Relaxed structures: Si0.8125Ge0.1875/Si0.625Ge0.375 on Si(110)

Each layer is strained to the substrate's lattice, and an alloy is one quasirandom cell.

A superlattice of the two layers (Ge36Si92), relaxed in r2SCAN:
128
Lattice="7.682 0 0 0 10.864 0 0 0 31.1894" pbc="T T T"
Si 7.678 0.022 0.98
Si 1.906 4.079 0.954
Si 5.775 4.081 1
Si 3.847 5.396 1.002
Si 7.674 5.439 0.974
Si 1.909 9.536 0.98
Si 5.776 9.502 0.963
Si 3.847 10.832 0.981
Si 0 1.374 2.909
Ge 3.842 1.372 2.914
Si 5.788 2.745 2.925
Si 1.895 2.751 2.895
Si 3.866 6.761 2.904
Si 7.657 6.764 2.91
Ge 1.921 8.127 2.894
Si 5.761 8.127 2.87
Si 7.674 0.021 4.823
Si 1.921 4.109 4.816
Ge 5.76 9.484 4.837
Si 3.85 0.027 4.88
Si 5.759 4.082 4.863
Si 3.848 5.449 4.852
Si 7.674 5.444 4.858
Ge 1.923 9.515 4.884
Si 3.869 1.355 6.801
Ge 7.651 1.351 6.792
Si 5.738 2.749 6.798
Ge 1.945 2.75 6.784
Si -0.001 6.779 6.799
Si 3.841 6.78 6.802
Si 1.916 8.129 6.82
Si 5.765 8.129 6.808
Si 5.761 4.077 8.731
Si 3.847 5.432 8.734
Si 7.674 5.433 8.727
Si 1.92 9.516 8.705
Si 5.762 9.491 8.723
Si 3.848 10.851 8.708
Si 7.676 10.851 8.75
Si 1.919 4.101 8.751
Ge 1.924 8.133 10.642
Si 5.757 8.133 10.634
Ge 3.841 1.365 10.666
Si 7.681 1.366 10.661
Si 1.896 2.744 10.664
Si 5.784 2.742 10.667
Si 3.869 6.768 10.658
Si 7.653 6.769 10.659
Si 3.851 0.027 12.64
Si 7.673 0.029 12.589
Si 1.918 4.11 12.577
Si 5.762 4.078 12.606
Si 3.849 5.44 12.593
Si 7.672 5.444 12.605
Ge 1.92 9.519 12.636
Ge 5.762 9.486 12.599
Si 3.839 6.768 14.543
Si 3.866 1.371 14.554
Ge 7.656 1.369 14.553
Ge 1.946 2.766 14.551
Si 5.737 2.761 14.554
Si 0.001 6.767 14.554
Si 1.918 8.113 14.555
Si 5.763 8.11 14.551
Si 0.001 0.02 16.512
Si 3.841 0.048 16.485
Si 1.926 4.094 16.535
Si 5.755 4.086 16.494
Si 3.841 5.442 16.491
Si 7.681 5.426 16.49
Ge 1.927 9.501 16.493
Ge 5.756 9.515 16.482
Si 3.848 1.381 18.413
Si 7.676 1.378 18.419
Si 5.764 2.727 18.416
Si 0.019 6.764 18.415
Si 3.821 6.766 18.422
Si 1.919 8.107 18.423
Si 1.918 2.717 18.451
Ge 5.763 8.129 18.477
Ge 3.865 0.008 20.372
Ge 7.661 0.042 20.405
Si 1.909 4.014 20.413
Si 5.771 4.036 20.363
Ge 0.004 5.428 20.395
Ge 3.835 5.392 20.371
Ge 1.912 9.468 20.364
Si 5.773 9.48 20.435
Si 0.025 1.365 22.397
Ge 3.814 1.362 22.389
Si 1.896 2.747 22.385
Ge 5.787 2.754 22.376
Ge 3.873 6.754 22.388
Si 7.654 6.759 22.389
Ge 1.896 8.132 22.379
Si 5.787 8.153 22.363
Si 0.003 0.056 24.337
Si 1.912 4.072 24.333
Si 7.681 5.432 24.332
Ge 5.77 9.526 24.316
Si 3.84 0.03 24.352
Si 5.768 4.09 24.358
Si 3.841 5.405 24.353
Ge 1.914 9.523 24.365
Si 3.848 1.388 26.256
Si 7.676 1.386 26.262
Si 1.916 2.723 26.276
Si 5.767 2.731 26.271
Si 0.022 6.758 26.262
Si 3.818 6.759 26.263
Si 1.916 8.101 26.27
Ge 5.766 8.123 26.306
Ge 3.864 0.008 28.206
Ge 7.662 0.034 28.234
Si 1.912 4.013 28.246
Si 5.769 4.04 28.214
Ge 0.005 5.428 28.244
Ge 3.834 5.401 28.226
Ge 1.915 9.463 28.208
Si 5.771 9.477 28.267
Si 0.021 1.348 30.231
Ge 3.819 1.345 30.231
Si 1.895 2.731 30.213
Ge 5.789 2.741 30.214
Ge 3.874 6.768 30.242
Si 7.652 6.771 30.23
Ge 1.894 8.149 30.239
Si 5.789 8.172 30.215
